Relaxed surfaces of SrPtOs3Sb12 (R-3)

Miller indices refer to the conventional cell with roughly a = 13.3 Å, c = 8.2 Å. A slab's termination, or an adsorbate's site, needn't be the most stable one. Unless it was free, the lattice is the bulk crystal's, which may come from another functional.

A (02-21) slab (9 Os, 3 Pt, 36 Sb and 3 Sr atoms), relaxed in r2SCAN with the first 17 atoms held:
51
Lattice="9.3945 0 0 -0.02 9.3944 0 0 0 28.0836" pbc="T T F"
Sb 1.534 3.187 12.438
Sb 7.955 3.223 12.397
Sr 4.717 4.667 12.434
Sb 7.901 6.147 12.429
Sb 1.48 6.112 12.47
Sb 4.691 1.43 13.878
Sb 4.718 7.851 13.914
Sb 7.963 9.325 13.896
Sb 1.493 9.357 13.944
Os 2.379 2.314 14.782
Pt 7.076 2.314 14.782
Os 2.369 7.011 14.782
Os 7.066 7.011 14.782
Sb 3.244 4.665 15.62
Sb 0.066 3.198 15.686
Sb 6.168 4.697 15.668
Sb 0.019 6.171 15.651
Sb 6.223 1.492 7.621
Sb 3.147 7.685 7.637
Sb 3.298 1.286 7.72
Sb 6.078 7.951 7.753
Sr 0.004 0.005 8.008
Sb 0.003 6.148 8.995
Sb 3.356 4.647 9.248
Sb 0.036 3.293 9.392
Sb 6.117 4.684 9.457
Os 2.348 2.282 9.985
Os 7.093 2.336 10.022
Os 7.062 7.015 10.038
Pt 2.361 7.005 10.132
Sb 4.727 1.465 10.886
Sb 4.743 7.917 10.943
Sb 7.909 9.364 10.939
Sb 1.465 9.389 10.984
Sb 3.304 7.93 17.037
Sr 0.047 9.368 17.026
Sb 6.185 1.409 17.137
Sb 3.244 1.458 17.098
Sb 6.222 7.87 17.104
Sb 3.28 4.612 18.647
Sb 0.032 3.161 18.733
Sb 6.175 4.638 18.699
Sb 9.38 6.104 18.699
Pt 2.408 7.067 19.317
Os 2.428 2.21 19.375
Os 7.035 2.219 19.374
Os 6.999 7.067 19.376
Sb 7.987 9.334 20.115
Sb 1.427 9.351 20.178
Sb 4.732 1.499 20.27
Sb 4.741 7.841 20.31

A (02-21) slab (9 Os, 3 Pt, 36 Sb and 3 Sr atoms), relaxed in r2SCAN with the first 22 atoms held:
51
Lattice="9.3945 0 0 -0.02 9.3944 0 0 0 29.4597" pbc="T T F"
Sb 1.534 3.187 12.406
Sb 7.955 3.223 12.365
Sr 4.717 4.667 12.402
Sb 1.48 6.112 12.438
Sb 7.901 6.147 12.397
Sb 4.691 1.43 13.846
Sb 4.718 7.851 13.882
Sb 7.963 9.325 13.864
Sb 1.493 9.357 13.912
Os 2.379 2.314 14.75
Pt 7.076 2.314 14.75
Os 2.369 7.011 14.75
Os 7.066 7.011 14.75
Sb 3.244 4.665 15.588
Sb 6.168 4.697 15.636
Sb 0.019 6.171 15.619
Sb 0.066 3.198 15.654
Sb 3.224 1.44 17.094
Sb 6.197 1.404 17.135
Sb 3.257 7.91 17.062
Sb 6.231 7.875 17.103
Sr 0.02 9.355 17.099
Sb 6.212 1.541 7.59
Sb 5.745 8.057 7.849
Sb 3.43 0.804 7.939
Sr 9.258 0.028 8.021
Sb 0.026 6.194 9.043
Sb 3.344 4.658 9.21
Sb 0.079 3.292 9.312
Sb 6.13 4.711 9.414
Os 2.389 2.287 9.975
Os 7.115 2.374 10.002
Os 7.055 7.055 9.998
Pt 2.343 6.974 10.149
Sb 4.762 1.496 10.891
Sb 4.718 7.943 10.896
Sb 1.461 9.386 10.944
Sb 7.9 9.389 10.926
Sb 5.953 4.635 18.487
Sb 9.347 6.092 18.645
Sb -0.007 3.148 18.686
Sb 3.123 4.594 18.668
Os 2.343 2.178 19.339
Pt 2.323 7.067 19.322
Os 6.979 2.386 19.509
Os 6.956 6.889 19.505
Sb 4.657 1.414 20.235
Sb 1.322 9.342 20.229
Sb 7.88 9.321 20.198
Sb 4.662 7.869 20.303
Sb 7.276 4.635 21.031

A (10-11) slab (6 Os, 2 Pt, 24 Sb and 2 Sr atoms), relaxed in r2SCAN with the first 12 atoms held:
34
Lattice="8.1301 0 0 -2.7023 7.6678 0 0 0 27.6553" pbc="T T F"
Pt 1.386 1.958 12.233
Sb 1.732 4.635 12.246
Os 4.1 5.792 12.233
Sb -1.662 6.948 12.22
Sb 3.796 1.364 13.294
Sb 5.439 3.783 13.305
Sb 0.058 5.788 14.35
Sb 3.737 7.084 14.507
Sb 0.024 1.845 14.561
Os 4.1 0.049 15.558
Os -1.317 3.883 15.558
Sr 2.749 3.883 15.558
Sb 5.41 1.977 7.839
Sb 1.02 3.274 7.786
Sb 2.736 5.698 7.768
Sr 0.027 0.031 9.024
Os 4.214 0.061 8.98
Os -1.305 3.727 8.978
Sb 2.731 2.096 9.883
Sb 4.424 4.514 9.92
Sb 0.021 5.787 10.014
Sb 5.455 0.124 11.186
Sb 7.105 2.552 11.199
Sb 5.555 5.939 16.505
Sb 1.782 0.666 16.594
Sb 5.4 2.003 16.84
Sb -0.01 3.995 17.892
Sb 1.612 6.411 17.861
Pt 4.066 5.824 18.598
Sb 7.193 0.75 18.831
Os 1.36 1.891 18.767
Sb 3.554 3.245 18.769
Sb -1.807 5.196 19.87
Sb -0.129 7.562 19.969

A (11-20) slab (6 Os, 2 Pt, 24 Sb and 2 Sr atoms), relaxed in r2SCAN with the first 13 atoms held:
34
Lattice="8.1301 0 0 2.7254 7.6841 0 0 0 27.6819" pbc="T T F"
Pt 4.065 0 12.082
Os 1.363 3.842 12.082
Sr 5.428 3.842 12.082
Sb 6.475 0.621 13.128
Sb 2.737 5.842 13.124
Sb 2.704 1.958 13.346
Sb 8.118 3.933 14.336
Sb 6.444 6.331 14.392
Sb 0.989 0.694 15.421
Os 6.779 1.921 15.4
Sb 4.439 3.148 15.378
Os 4.077 5.763 15.4
Sb 9.839 5.195 16.407
Sb 2.604 0.035 7.692
Sb 0.939 2.409 7.716
Sb 9.942 7.038 8.804
Os 6.799 1.899 8.931
Sb 6.22 4.397 8.905
Os 4.068 5.778 8.941
Sb 4.355 1.301 9.692
Sb 2.678 3.696 9.763
Sb 8.124 5.705 10.738
Sb 8.151 1.849 11.066
Sb 4.397 7.098 11.065
Sb 8.165 7.59 16.442
Sb 2.725 1.849 17.571
Sb 7.023 3.195 17.714
Sb 5.377 5.647 17.733
Sr 8.095 0.026 18.587
Pt 9.485 3.883 18.617
Os 6.978 7.636 18.694
Sb 5.321 2.055 19.862
Sb 3.63 4.486 19.872
Sb 8.068 5.691 19.855

A (13-41) slab (12 Os, 4 Pt, 48 Sb and 4 Sr atoms), relaxed in r2SCAN with the first 23 atoms held:
68
Lattice="9.3945 0 0 4.6573 14.8634 0 0 0 27.487" pbc="T T F"
Sb 4.651 8.348 11.575
Sb 10.834 13.234 11.718
Sb 7.861 13.281 11.691
Sb 9.394 3.372 11.786
Pt 7.036 8.9 12.712
Os 11.733 8.9 12.712
Sb 4.678 14.428 13.638
Sb 6.211 4.52 13.733
Sb 3.237 4.566 13.706
Sb 9.421 9.453 13.849
Sb 3.266 0.969 14.087
Sb 6.19 0.984 14.143
Sr 9.394 5.925 14.196
Os 7.026 13.357 14.196
Os 11.723 13.357 14.196
Sb 6.128 10.881 14.305
Sb 12.599 10.866 14.25
Sb 9.368 2.397 14.544
Sb 3.184 7.331 14.66
Sb 6.157 7.284 14.687
Sb 9.374 12.285 14.755
Pt 2.359 2.95 15.681
Os 7.056 2.95 15.681
Sb 7.789 1.338 7.601
Sb 1.322 1.589 7.804
Sb 9.376 11.476 7.837
Sb 12.688 12.901 8.148
Sb 7.956 7.957 8.339
Sb 10.851 7.972 8.339
Os 7.056 10.434 8.404
Os 11.698 10.466 8.41
Sb 6.101 12.848 8.355
Sr 4.662 2.856 8.515
Sb 9.356 14.316 8.5
Sb 7.916 4.289 8.669
Sb 1.441 4.384 8.699
Sb 4.677 9.589 8.813
Os 2.376 0.024 9.666
Pt 11.71 14.829 9.797
Sb 9.442 0.568 10.841
Sb 7.931 10.506 10.783
Sb 10.873 10.459 10.804
Sb 4.692 5.521 10.862
Sb 7.945 6.927 11.073
Sb 10.86 6.967 11.117
Os 7.028 4.447 11.15
Os 2.354 4.465 11.18
Sb 3.206 1.949 11.304
Sr 4.61 11.948 11.343
Sb 6.158 1.955 11.351
Sb 12.668 13.611 16.64
Sb 6.181 13.512 16.698
Sb 9.403 8.465 16.751
Sb 4.743 3.474 16.912
Sb 3.293 9.76 17.045
Sb 7.988 4.96 17.052
Os 2.378 7.32 17.057
Os 7.034 7.339 17.056
Sb 6.154 9.826 17.097
Sr 9.43 14.819 17.081
Sb 10.787 4.929 17.25
Sb 4.709 6.317 17.619
Sb 9.355 11.366 17.604
Sb 7.971 1.476 17.744
Sb 1.534 1.501 17.807
Pt 11.853 11.841 18.335
Os 6.898 11.839 18.447
Sb 4.666 11.97 19.601

A (13-41) slab (12 Os, 4 Pt, 48 Sb and 4 Sr atoms), relaxed in r2SCAN with the first 23 atoms held:
68
Lattice="9.3945 0 0 4.6573 14.8634 0 0 0 27.487" pbc="T T F"
Sb 4.651 8.348 11.575
Sb 10.834 13.234 11.718
Sb 7.861 13.281 11.691
Sb 9.394 3.372 11.786
Pt 7.036 8.9 12.712
Os 11.733 8.9 12.712
Sb 4.678 14.428 13.638
Sb 6.211 4.52 13.733
Sb 3.237 4.566 13.706
Sb 9.421 9.453 13.849
Sb 3.266 0.969 14.087
Sb 6.19 0.984 14.143
Sr 9.394 5.925 14.196
Os 7.026 13.357 14.196
Os 11.723 13.357 14.196
Sb 6.128 10.881 14.305
Sb 12.599 10.866 14.25
Sb 9.368 2.397 14.544
Sb 3.184 7.331 14.66
Sb 6.157 7.284 14.687
Sb 9.374 12.285 14.755
Pt 2.359 2.95 15.681
Os 7.056 2.95 15.681
Sb 7.845 1.407 7.636
Sb 1.385 1.557 7.739
Sb 9.372 11.484 7.833
Sb 12.674 12.872 8.2
Sb 7.939 7.954 8.354
Sb 10.82 7.96 8.37
Os 7.053 10.435 8.406
Os 11.695 10.447 8.399
Sb 6.095 12.844 8.371
Sr 4.664 2.824 8.494
Sb 9.348 14.322 8.481
Sb 7.919 4.294 8.673
Sb 1.44 4.37 8.699
Sb 4.676 9.579 8.816
Os 2.366 0.015 9.684
Pt 11.712 14.838 9.785
Sb 9.443 0.571 10.84
Sb 7.937 10.505 10.783
Sb 10.876 10.459 10.802
Sb 4.693 5.51 10.852
Sb 7.943 6.925 11.084
Sb 10.858 6.959 11.137
Os 2.351 4.467 11.18
Os 7.026 4.451 11.158
Sb 3.202 1.948 11.3
Sb 6.158 1.955 11.35
Sr 4.631 11.943 11.366
Sb 12.667 13.616 16.641
Sb 6.191 13.526 16.699
Sb 9.402 8.452 16.755
Sb 4.742 3.44 16.946
Sb 7.982 4.957 17.065
Os 2.383 7.315 17.055
Os 7.027 7.337 17.053
Sb 3.288 9.753 17.052
Sb 6.165 9.826 17.112
Sr 9.433 14.838 17.091
Sb 10.791 4.93 17.247
Sb 4.708 6.3 17.613
Sb 9.359 11.339 17.585
Sb 7.962 1.483 17.747
Sb 1.525 1.51 17.808
Pt 11.845 11.847 18.334
Os 6.921 11.859 18.446
Sb 4.681 11.976 19.568

A (02-21) slab (18 Os, 6 Pt, 72 Sb and 6 Sr atoms), relaxed in r2SCAN:
102
Lattice="9.3945 0 0 -0.04 18.7889 0 0 0 29.5643" pbc="T T F"
Sb 6.201 1.53 7.629
Sb 3.025 17.037 7.645
Sb 3.269 1.268 7.716
Sb 5.957 17.408 7.794
Sr 9.375 0.036 8.025
Sb -0.018 15.505 9.097
Sb -0.004 6.248 9.222
Sb -0.005 12.539 9.321
Sb 0.022 3.311 9.365
Sb 3.326 4.68 9.36
Sb 3.321 14.028 9.376
Sb 6.109 4.704 9.463
Sb 6.118 14.07 9.459
Os 2.333 2.292 9.964
Os 7.094 2.337 10.028
Os 7.059 16.439 9.97
Os 7.111 6.952 10.204
Os 2.299 11.804 10.19
Os 7.083 11.809 10.195
Pt 2.322 16.391 10.164
Pt 2.335 6.952 10.251
Sb 4.747 7.931 10.83
Sb 7.942 9.386 10.817
Sb 4.697 10.862 10.783
Sb 4.723 1.485 10.869
Sb 1.449 9.414 10.863
Sb 4.714 17.301 10.932
Sb 7.889 18.776 10.938
Sb 1.436 18.786 10.983
Sb 1.526 3.158 12.424
Sb 7.957 3.212 12.396
Sb 7.935 12.634 12.438
Sb 7.882 15.571 12.399
Sb 1.427 6.091 12.527
Sb 7.904 6.15 12.468
Sb 1.485 12.575 12.478
Sb 1.425 15.494 12.501
Sr 4.678 4.723 12.573
Sr 4.645 14.007 12.625
Sb 4.688 1.425 13.847
Sb 4.726 7.879 13.842
Sb 7.958 9.331 13.826
Sb 1.506 9.357 13.848
Sb 4.665 10.819 13.8
Sb 4.697 17.236 13.887
Sb 1.482 18.748 13.928
Sb 7.931 18.713 13.887
Os 2.379 2.314 14.782
Pt 7.076 2.314 14.782
Os 2.38 7.003 14.776
Os 7.064 7.009 14.799
Os 2.359 11.708 14.782
Pt 7.056 11.708 14.782
Os 2.338 16.413 14.788
Os 7.047 16.407 14.765
Sb 3.236 4.668 15.636
Sb 0.069 3.202 15.717
Sb 6.18 4.703 15.678
Sb 0.02 6.18 15.678
Sb 3.211 14.06 15.716
Sb 6.153 14.086 15.738
Sb -0.009 15.537 15.722
Sb 0.052 12.597 15.764
Sr 0.072 9.409 16.94
Sb 3.29 17.325 17.038
Sr 0.039 18.693 16.991
Sb 3.231 1.47 17.141
Sb 3.292 7.922 17.063
Sb 3.232 10.842 17.086
Sb 6.177 10.783 17.126
Sb 6.207 17.266 17.097
Sb 6.195 1.416 17.168
Sb 6.229 7.846 17.165
Sb 3.282 4.63 18.581
Sb 6.222 4.64 18.626
Sb 0.003 6.116 18.632
Sb 0.034 3.142 18.695
Sb 3.268 14.003 18.702
Sb 6.17 14.031 18.748
Sb -0.03 15.485 18.734
Sb 0.021 12.555 18.782
Pt 2.382 16.465 19.314
Pt 2.395 7.025 19.4
Os 2.419 11.613 19.375
Os 7.028 11.608 19.369
Os 7.001 16.464 19.36
Os 7.058 2.29 19.536
Os 2.424 2.336 19.6
Os 7.052 6.977 19.595
Sb 7.994 9.347 20.105
Sb 8.003 18.712 20.101
Sb 4.735 1.317 20.199
Sb 1.396 9.389 20.188
Sb 4.722 10.877 20.243
Sb 1.391 18.736 20.204
Sb 4.721 17.168 20.343
Sb 4.735 7.912 20.468
Sr 4.777 4.591 21.54
Sb 1.489 3.36 21.849
Sb 8.154 6.009 21.77
Sb 7.951 3.097 21.935
Sb 1.692 6.379 21.919
